Relaxed structures: Fm-3m Ag(111) on Fm-3m PaN(100)

5 cells of Ag(111) on 3 of PaN(100), with [1-21] along [001]; the film is strained by +2.6% and −1.3% in the plane and −0.2% along its normal. The learned potential PET-MAD placed the film on the substrate, for up to three pairs of terminations. DFT then relaxed up to 6 Å on each side of the interface, with the rest of the substrate held and the rest of the film rigid, and the same atoms of each slab alone.

The interface (Ag25N15Pa15), relaxed in r2SCAN+rVV10:
55
Lattice="3.4898 3.4898 0 -6.9796 3.4898 0 0 0 35.84" pbc="T T F"
N -1.776 1.745 6.867
N 1.714 1.745 6.867
Pa -3.498 3.482 6.944
Pa -0.008 3.482 6.944
Pa 3.482 3.482 6.944
N -1.776 5.235 6.867
N -3.5 3.489 9.235
N -0.011 3.489 9.235
N 3.479 3.489 9.235
Pa -1.747 1.738 9.327
Pa -5.236 5.227 9.327
Pa -1.746 5.227 9.327
Pa 0 0 11.777
N -1.745 1.745 11.777
N 1.745 1.745 11.777
Pa -3.49 3.49 11.777
Pa 0 3.49 11.777
N -1.745 5.235 11.777
Pa -1.736 1.76 14.224
Pa 1.752 1.756 14.226
Pa -1.74 5.246 14.227
N 0.004 0.008 14.276
N -3.482 3.493 14.273
N 0.024 3.511 14.285
N -1.773 1.718 16.586
N 1.784 1.786 16.614
N -1.692 5.28 16.614
Pa -6.951 3.513 16.741
Pa -3.469 3.518 16.737
Pa 0.003 3.495 16.749
Ag -5.11 2.593 19.548
Ag -4.426 5.398 19.543
Ag -0.226 1.223 19.66
Ag -2.304 3.304 19.663
Ag 0.487 4.015 19.724
Ag -1.771 1.754 22.023
Ag 1.028 2.432 21.998
Ag -3.892 3.835 21.96
Ag -1.095 4.553 22.001
Ag -3.179 6.613 21.959
Ag -3.363 2.261 24.309
Ag -0.571 2.959 24.309
Ag 2.221 3.657 24.309
Ag -5.457 4.355 24.309
Ag -2.665 5.053 24.309
Ag -0.073 1.366 26.638
Ag -4.959 2.762 26.638
Ag -2.167 3.46 26.638
Ag 0.625 4.157 26.638
Ag -4.261 5.553 26.638
Ag -1.674 1.863 28.985
Ag 1.118 2.561 28.985
Ag -3.768 3.957 28.985
Ag -0.976 4.655 28.985
Ag -3.07 6.748 28.985

The strained slab of Fm-3m Ag(111) alone (Ag25), relaxed in r2SCAN+rVV10:
25
Lattice="3.4898 3.4898 0 -6.9796 3.4898 0 0 0 22.4" pbc="T T F"
Ag -0.116 1.317 6.523
Ag -5.002 2.714 6.524
Ag -2.209 3.409 6.523
Ag 0.582 4.108 6.525
Ag -4.302 5.504 6.525
Ag -1.708 1.818 8.871
Ag 1.084 2.514 8.868
Ag -3.805 3.911 8.869
Ag -1.013 4.612 8.869
Ag -3.105 6.702 8.868
Ag -3.301 2.322 11.201
Ag -0.509 3.02 11.201
Ag 2.283 3.718 11.201
Ag -5.395 4.416 11.201
Ag -2.603 5.114 11.201
Ag -0.011 1.427 13.53
Ag -4.897 2.822 13.53
Ag -2.105 3.52 13.53
Ag 0.687 4.218 13.53
Ag -4.199 5.614 13.53
Ag -1.613 1.923 15.877
Ag 1.179 2.622 15.877
Ag -6.498 3.319 15.877
Ag -3.706 4.017 15.877
Ag -0.915 4.715 15.877
